Relaxed structures from a DFT study of one Ir atom on free-standing pristine monolayer 1T-PtS2

They can include metastable forms and reference structures, such as a clean host or a free molecule. Learned potentials proposed many of the starting structures, and made any amorphous part.

A slab (1 Ir, 16 Pt and 32 S atoms, net moment 3 μB), relaxed in r2SCAN+rVV10:
49
Lattice="14.0943 0 0 -7.0471 12.206 0 0 0 16" pbc="T T F"
S 7.924 8.44 6.162
S 9.688 5.487 6.323
S 7.916 2.474 6.414
S 11.462 2.491 6.434
S 6.147 5.521 6.363
S -0.872 5.59 6.434
S -2.642 8.66 6.416
S 4.418 8.669 6.444
S 0.876 2.539 6.527
S 4.384 2.507 6.454
S 2.637 5.595 6.452
S 0.887 8.643 6.459
S -0.907 11.66 6.484
S 2.661 11.656 6.481
S -4.402 11.75 6.455
S 6.164 11.757 6.46
Pt 7.934 10.476 7.377
Pt 7.921 4.524 7.615
Pt 11.441 4.56 7.645
Pt 6.194 7.578 7.601
Pt 9.678 7.558 7.57
Pt 6.15 1.496 7.698
Pt 9.689 1.498 7.686
Pt 0.878 4.595 7.722
Pt 4.405 4.567 7.677
Pt -0.89 7.627 7.682
Pt 2.657 7.634 7.697
Pt -2.671 10.682 7.716
Pt 0.879 10.665 7.716
Pt 4.433 10.696 7.731
Pt -0.883 1.55 7.775
Pt 2.618 1.534 7.784
S 7.94 6.559 8.828
S -4.527 9.633 8.848
S 6.172 3.546 8.913
S 9.677 3.548 8.891
S -2.68 6.597 8.88
S 0.879 6.636 8.946
S 4.444 6.612 8.912
S 6.293 9.696 8.901
S 4.388 0.493 8.99
S 7.923 0.501 8.952
S 11.447 0.511 8.989
S -0.922 3.632 8.972
S 2.665 3.619 8.982
S -0.901 9.645 8.954
S 2.659 9.656 8.963
S 0.832 1.011 9.41
Ir -6.105 11.107 9.838

A slab (1 Ir, 16 Pt and 32 S atoms, net moment 1 μB), relaxed in r2SCAN+rVV10:
49
Lattice="14.0943 0 0 -7.0471 12.206 0 0 0 16" pbc="T T F"
S 0.877 2.539 6.049
S 11.45 2.539 6.049
S 4.451 2.572 5.985
S 7.879 2.571 5.987
S 6.165 5.542 5.987
S -0.883 5.596 6.044
S 2.634 5.599 6.035
S 9.694 5.6 6.035
S -2.645 8.647 6.044
S 0.879 8.647 6.044
S 4.406 8.65 6.049
S 7.922 8.65 6.049
S -4.412 11.701 6.049
S -0.883 11.692 6.035
S 2.645 11.701 6.049
S 6.164 11.699 6.039
Pt -0.883 1.529 7.296
Pt 2.654 1.535 7.278
Pt 6.164 1.534 7.261
Pt 9.674 1.535 7.279
Pt 0.881 4.578 7.289
Pt 4.408 4.575 7.26
Pt 7.92 4.575 7.261
Pt 11.448 4.579 7.289
Pt -0.883 7.63 7.292
Pt 2.642 7.628 7.289
Pt 6.164 7.615 7.279
Pt 9.686 7.629 7.29
Pt -6.167 10.68 7.296
Pt -2.644 10.684 7.289
Pt 0.878 10.684 7.289
Pt 4.4 10.68 7.296
S 4.408 0.523 8.522
S 7.92 0.522 8.522
S -0.883 3.566 8.545
S 2.654 3.56 8.522
S 6.164 3.562 8.514
S 9.674 3.561 8.523
S -2.647 6.612 8.539
S 0.881 6.612 8.538
S 4.41 6.601 8.522
S 7.918 6.602 8.523
S -4.403 9.662 8.545
S -0.883 9.667 8.538
S 2.637 9.662 8.545
S 0.737 0.428 8.648
S 11.59 0.428 8.646
S 6.164 9.827 8.646
Ir 6.164 11.699 10.015

A slab (1 Ir, 16 Pt and 32 S atoms, net moment 3 μB), relaxed in r2SCAN+rVV10:
49
Lattice="14.0943 0 0 -7.0471 12.206 0 0 0 16" pbc="T T F"
S 7.926 2.545 5.769
S 0.88 2.553 5.759
S 4.425 2.557 5.757
S 11.425 2.559 5.757
S -0.881 5.597 5.779
S 2.639 5.597 5.778
S 6.165 5.596 5.77
S 9.689 5.596 5.772
S -2.643 8.648 5.779
S 0.878 8.647 5.779
S 4.4 8.647 5.777
S 7.927 8.618 5.757
S -4.398 11.695 5.759
S -0.883 11.696 5.777
S 2.639 11.697 5.776
S 6.157 11.694 5.756
Pt 2.652 1.533 7.009
Pt 6.167 1.528 7.017
Pt 9.685 1.528 7.018
Pt 13.201 1.533 7.005
Pt 0.879 4.578 7.026
Pt 4.405 4.58 7.018
Pt 7.926 4.579 7.017
Pt 11.447 4.58 7.021
Pt -0.882 7.63 7.028
Pt 2.64 7.63 7.026
Pt 6.164 7.627 7.018
Pt 9.688 7.627 7.021
Pt -2.645 10.682 7.026
Pt 0.879 10.681 7.026
Pt 4.402 10.681 7.023
Pt 7.926 10.67 7.005
S 0.877 0.508 8.184
S 4.4 0.517 8.269
S 7.926 0.51 8.272
S 11.454 0.515 8.267
S -0.885 3.553 8.27
S 2.645 3.555 8.269
S 6.166 3.562 8.265
S 9.686 3.562 8.267
S -2.645 6.613 8.275
S 0.879 6.611 8.276
S 4.403 6.612 8.273
S 7.926 6.611 8.267
S -4.415 9.667 8.269
S -0.884 9.666 8.276
S 2.643 9.666 8.274
S 6.171 9.666 8.267
Ir 0.874 0.509 10.244

A slab (1 Ir, 16 Pt and 32 S atoms, net moment 3 μB), relaxed in r2SCAN+rVV10:
49
Lattice="14.0943 0 0 -7.0471 12.206 0 0 0 16" pbc="T T F"
S 11.276 2.642 6.163
S 9.606 5.647 6.331
S 7.854 2.569 6.357
S -0.863 5.584 6.422
S 6.107 5.621 6.415
S -2.636 8.654 6.439
S 7.897 8.681 6.44
S 2.671 11.695 6.441
S 0.936 2.517 6.456
S 4.366 2.544 6.453
S 2.601 5.592 6.486
S 0.885 8.649 6.462
S 4.383 8.683 6.484
S -4.404 11.695 6.528
S -0.879 11.691 6.451
S 6.221 11.663 6.459
Pt 13.044 1.63 7.375
Pt 9.659 1.574 7.597
Pt 7.884 4.599 7.618
Pt 11.39 4.596 7.577
Pt 6.162 1.532 7.673
Pt 0.875 4.549 7.72
Pt 4.377 4.579 7.698
Pt -0.881 7.618 7.686
Pt 2.633 7.635 7.718
Pt 6.148 7.644 7.69
Pt 9.676 7.628 7.653
Pt -2.623 10.668 7.723
Pt 0.896 10.689 7.696
Pt 4.435 10.698 7.73
Pt 2.647 1.502 7.783
Pt -6.142 10.671 7.777
S 9.653 3.592 8.829
S 7.95 0.543 8.908
S 11.539 0.609 8.89
S -0.955 3.46 8.856
S 6.162 3.572 8.911
S -2.667 6.583 8.887
S 7.916 6.607 8.897
S -0.856 9.649 8.948
S 4.475 0.499 8.983
S 2.63 3.553 8.992
S 0.862 6.601 8.958
S 4.402 6.611 8.953
S -4.358 9.595 8.975
S 2.648 9.682 8.964
S 6.171 9.662 8.99
S 1.306 0.228 9.417
Ir -0.488 1.347 9.837

A slab (1 Ir, 16 Pt and 32 S atoms, net moment 1 μB), relaxed in r2SCAN+rVV10:
49
Lattice="14.0943 0 0 -7.0471 12.206 0 0 0 16" pbc="T T F"
S 1.012 2.528 6.13
S 4.52 2.593 6.146
S 2.664 5.588 6.234
S 6.237 5.653 6.248
S -4.355 11.684 6.223
S -0.811 11.69 6.239
S 8.051 2.571 6.265
S -0.868 5.558 6.304
S 9.763 5.599 6.31
S -2.593 8.634 6.27
S 0.917 8.64 6.269
S 4.466 8.722 6.309
S 7.96 8.689 6.292
S 11.519 2.544 6.411
S 2.698 11.707 6.375
S 6.16 11.832 6.456
Pt 2.77 1.544 7.401
Pt 6.23 1.544 7.45
Ir -0.63 1.694 7.445
Pt 4.47 4.602 7.45
Pt 0.946 4.515 7.464
Pt 7.978 4.604 7.518
Pt -0.84 7.614 7.526
Pt 2.684 7.614 7.493
Pt -4.363 7.655 7.528
Pt 6.216 7.669 7.541
Pt -6.121 10.731 7.542
Pt -2.59 10.683 7.487
Pt 0.909 10.667 7.542
Pt 9.696 1.517 7.638
Pt -2.627 4.597 7.617
Pt 4.436 10.712 7.668
S 4.494 0.527 8.7
S 1.049 0.597 8.726
S 2.732 3.544 8.681
S 6.2 3.574 8.708
S 4.447 6.61 8.748
S 7.865 0.498 8.793
S 9.694 3.58 8.841
S 0.937 6.583 8.752
S 7.967 6.637 8.778
S -2.613 6.668 8.811
S 2.62 9.576 8.817
S -4.346 9.694 8.753
S -0.857 9.653 8.76
S 6.241 9.692 8.837
S -0.898 3.654 8.96
S 10.978 0.257 9.209
Pt 12.436 1.715 9.87

A slab (1 Ir, 16 Pt and 32 S atoms, net moment 3 μB), relaxed in r2SCAN+rVV10:
49
Lattice="14.0943 0 0 -7.0471 12.206 0 0 0 16" pbc="T T F"
S 4.468 2.577 6.205
S 2.707 5.612 6.213
S 0.941 2.551 6.261
S 8.001 2.553 6.286
S -0.864 5.586 6.281
S 6.22 5.625 6.264
S 9.729 5.588 6.305
S -2.62 8.64 6.281
S 0.901 8.654 6.278
S 4.46 8.71 6.298
S 7.953 8.659 6.291
S -4.385 11.695 6.261
S -0.845 11.687 6.275
S 11.451 2.507 6.378
S 2.662 11.69 6.385
S 6.145 11.737 6.393
Ir -0.775 1.595 7.434
Pt 2.709 1.546 7.47
Pt 6.192 1.534 7.495
Pt 0.959 4.603 7.489
Pt 4.457 4.596 7.484
Pt 7.963 4.585 7.535
Pt -4.379 7.635 7.535
Pt -0.858 7.623 7.528
Pt 2.677 7.629 7.498
Pt 6.202 7.65 7.539
Pt -6.143 10.695 7.543
Pt -2.622 10.68 7.517
Pt -2.631 4.579 7.563
Pt 0.88 10.663 7.571
Pt 9.666 1.488 7.652
Pt 4.399 10.676 7.661
S 0.958 0.546 8.741
S 4.442 0.522 8.74
S 2.709 3.575 8.728
S 6.187 3.564 8.75
S 0.931 6.614 8.748
S 7.847 0.496 8.823
S -0.828 3.6 8.772
S 9.706 3.567 8.831
S -2.616 6.631 8.793
S 4.432 6.616 8.757
S 7.953 6.62 8.785
S -0.887 9.647 8.785
S 2.614 9.584 8.827
S -4.373 9.671 8.775
S 6.214 9.665 8.833
S 10.915 0.186 9.262
Pt 12.406 1.665 9.795

A slab (1 Ir, 16 Pt and 32 S atoms, net moment 3 μB), relaxed in r2SCAN+rVV10:
49
Lattice="14.0943 0 0 -7.0471 12.206 0 0 0 16" pbc="T T F"
S 4.561 2.567 6.035
S 7.986 8.499 6.036
S -4.319 11.649 5.985
S 2.652 5.507 6.077
S 6.241 5.552 6.113
S -2.597 8.594 6.104
S 0.916 8.626 6.083
S 4.485 8.682 6.077
S -0.812 11.684 6.104
S 0.83 2.445 6.245
S 8.026 2.537 6.236
S -0.904 5.541 6.24
S 9.744 5.513 6.236
S 2.677 11.744 6.24
S 6.225 11.791 6.245
S 11.563 2.479 6.729
Pt 2.751 1.505 7.185
Pt -6.094 10.598 7.185
Pt 4.449 4.547 7.338
Pt 2.693 7.6 7.297
Pt 6.215 7.605 7.338
Pt -2.597 10.654 7.307
Pt 6.196 1.501 7.379
Pt 0.904 4.536 7.429
Pt -4.368 7.616 7.379
Pt -0.838 7.622 7.384
Pt 0.908 10.646 7.384
Pt 4.452 10.681 7.429
Pt 7.952 4.564 7.462
Pt 9.629 1.467 7.634
Pt -2.622 4.659 7.634
Ir 0.344 0.819 7.864
S 4.389 0.475 8.533
S -4.383 9.693 8.533
S 2.717 3.471 8.559
S 6.159 3.535 8.646
S 0.971 6.617 8.589
S 4.432 6.596 8.573
S 7.946 6.631 8.646
S 2.683 9.583 8.589
S 6.28 9.643 8.559
S -0.858 9.65 8.605
S 7.824 0.418 8.712
S -2.616 6.747 8.712
S 9.636 3.591 8.874
S 11.059 0.17 9.037
Pt 12.448 1.968 8.973
S -0.784 4.07 9.037
S 0.157 0.927 10.015

A slab (1 Ir, 16 Pt and 32 S atoms, net moment 3 μB), relaxed in r2SCAN+rVV10:
49
Lattice="14.0943 0 0 -7.0471 12.206 0 0 0 16" pbc="T T F"
S 4.422 8.582 6.215
S 7.93 8.574 6.205
S 4.406 2.515 6.291
S 7.953 2.513 6.305
S 2.614 5.514 6.299
S 6.167 5.533 6.264
S 9.717 5.527 6.286
S -2.615 8.619 6.276
S 0.884 8.625 6.279
S 6.189 11.641 6.262
S -4.392 11.681 6.261
S -0.864 11.681 6.282
S 2.659 11.687 6.282
S 0.836 2.541 6.393
S 11.483 2.561 6.378
S -0.865 5.581 6.385
Ir 13.206 1.399 7.435
Pt 2.641 1.498 7.543
Pt 6.174 1.5 7.535
Pt 4.404 4.536 7.539
Pt 7.938 4.543 7.536
Pt 2.659 7.599 7.499
Pt 6.176 7.574 7.485
Pt 9.696 7.602 7.495
Pt 4.422 10.6 7.49
Pt 7.944 10.613 7.471
Pt -2.632 10.662 7.517
Pt 0.897 10.663 7.529
Pt 9.694 1.515 7.563
Pt -0.866 7.638 7.572
Pt -2.623 4.617 7.652
Pt 0.882 4.584 7.662
S 0.888 0.423 8.741
S -4.397 9.624 8.74
S 2.666 9.619 8.749
S 6.187 9.598 8.729
S 11.443 0.443 8.772
S 4.414 0.477 8.775
S 7.925 0.476 8.793
S 2.665 3.517 8.833
S 6.171 3.534 8.786
S 9.692 3.542 8.831
S 4.415 6.586 8.758
S 7.935 6.592 8.75
S -2.672 6.688 8.823
S 0.935 6.675 8.828
S -0.87 9.677 8.785
S -0.871 4.187 9.262
Pt 12.684 2.158 9.795

A slab (1 Ir, 16 Pt and 32 S atoms, net moment 3 μB), relaxed in r2SCAN+rVV10:
49
Lattice="14.0943 0 0 -7.0471 12.206 0 0 0 16" pbc="T T F"
S 1.007 2.736 6.435
S 6.061 11.493 6.438
S 4.457 2.548 6.538
S 2.672 5.585 6.548
S 4.427 8.625 6.549
S 7.949 8.599 6.538
S -4.431 11.713 6.515
S 8.005 2.513 6.597
S 11.471 2.53 6.552
S 9.753 5.544 6.595
S -0.852 5.605 6.634
S 6.224 5.561 6.558
S -2.631 8.641 6.576
S 0.878 8.648 6.597
S -0.87 11.69 6.576
S 2.648 11.668 6.636
Ir -0.711 1.428 7.083
Pt 2.643 1.582 7.739
Pt 7.879 10.652 7.74
Pt 6.184 1.519 7.814
Pt 7.98 4.547 7.836
Pt 4.445 4.571 7.797
Pt -4.39 7.617 7.813
Pt 2.659 7.619 7.809
Pt 6.192 7.597 7.798
Pt -2.664 10.693 7.797
Pt 9.736 1.476 7.895
Pt -2.576 4.563 7.891
Pt 0.924 4.632 7.879
Pt -0.879 7.646 7.859
Pt 4.377 10.615 7.88
Pt 0.867 10.67 7.859
S 0.738 0.592 8.89
S 4.374 0.525 9.028
S 4.427 6.598 9.046
S -4.434 9.681 9.028
S 7.905 0.504 9.101
S 9.748 3.528 9.12
S 2.689 3.564 9.054
S 6.195 3.55 9.062
S -2.65 6.633 9.098
S 7.951 6.592 9.062
S 0.912 6.669 9.116
S 2.608 9.606 9.117
S 6.186 9.621 9.055
S -0.92 9.685 9.084
S 11.147 0.219 9.425
S -0.785 3.965 9.419
Pt 12.806 1.758 9.565

A slab (1 Ir, 16 Pt and 32 S atoms, net moment 3 μB), relaxed in r2SCAN+rVV10:
49
Lattice="14.0943 0 0 -7.0471 12.206 0 0 0 16" pbc="T T F"
S 4.423 2.542 6.235
S 11.373 2.541 6.233
S 6.127 5.581 6.228
S 9.67 5.58 6.227
S 7.897 2.526 6.253
S 0.85 2.566 6.283
S -0.916 5.62 6.259
S 2.619 5.62 6.26
S -2.674 8.691 6.304
S 0.851 8.675 6.29
S 4.376 8.691 6.304
S 7.898 8.677 6.272
S -0.938 11.703 6.327
S 2.64 11.702 6.326
S -4.527 11.72 6.508
S 6.229 11.722 6.51
Pt 6.136 1.534 7.542
Pt 9.659 1.534 7.541
Pt 2.641 1.621 7.549
Pt 13.154 1.622 7.55
Pt 0.851 4.632 7.503
Pt 4.388 4.589 7.5
Pt 7.898 4.581 7.471
Pt 11.407 4.588 7.497
Pt 6.128 7.613 7.504
Pt 9.668 7.613 7.503
Pt -0.914 7.651 7.528
Pt 2.616 7.652 7.529
Pt -2.687 10.695 7.611
Pt 0.851 10.693 7.556
Pt 4.389 10.695 7.611
Pt 7.899 10.604 7.774
S 9.651 3.585 8.75
S 7.899 6.596 8.732
S 7.898 0.525 8.804
S 4.368 0.564 8.829
S 11.427 0.565 8.829
S -0.842 3.599 8.839
S 2.542 3.595 8.838
S 6.145 3.586 8.751
S -2.673 6.604 8.758
S 0.851 6.641 8.769
S 4.375 6.605 8.759
S -0.9 9.666 8.803
S 2.602 9.667 8.803
S -4.365 9.54 8.869
S 6.068 9.541 8.869
Ir 0.85 1.751 9.403
S -6.194 11.905 9.773

A slab (16 Pt and 32 S atoms), relaxed in r2SCAN+rVV10:
48
Lattice="14.0943 0 0 -7.0471 12.206 0 0 0 16" pbc="T T F"
S 1.093 2.667 6.543
S 11.238 2.668 6.544
S 6.166 11.454 6.544
S 4.381 2.538 6.674
S 7.95 2.538 6.674
S -0.882 5.574 6.654
S 2.626 5.579 6.674
S 6.166 5.596 6.674
S 9.706 5.58 6.675
S -2.651 8.643 6.657
S 0.888 8.643 6.657
S 4.41 8.67 6.673
S 7.922 8.67 6.674
S -4.425 11.71 6.653
S -0.882 11.708 6.657
S 2.661 11.711 6.653
Pt 2.601 1.53 7.904
Pt 6.166 1.528 7.914
Pt 9.73 1.53 7.905
Pt 0.862 4.542 7.904
Pt 11.469 4.542 7.905
Pt 4.395 4.574 7.918
Pt 7.936 4.574 7.919
Pt -4.405 7.63 7.914
Pt -0.881 7.623 7.896
Pt 2.643 7.63 7.913
Pt 6.166 7.641 7.919
Pt -2.65 10.686 7.895
Pt 0.887 10.686 7.895
Pt 4.427 10.716 7.904
Pt 7.905 10.716 7.904
S -0.881 9.665 9.135
S 4.395 0.5 9.165
S 7.935 0.5 9.165
S 2.627 3.553 9.171
S 6.165 3.562 9.162
S 9.703 3.553 9.172
S -2.63 6.612 9.166
S 0.868 6.611 9.165
S 4.404 6.613 9.161
S 7.927 6.613 9.162
S -4.4 9.677 9.165
S 2.637 9.676 9.164
S 6.166 9.682 9.171
S 1.05 0.412 9.358
S 11.278 0.41 9.359
S -0.881 3.76 9.36
Pt -0.883 1.528 9.457
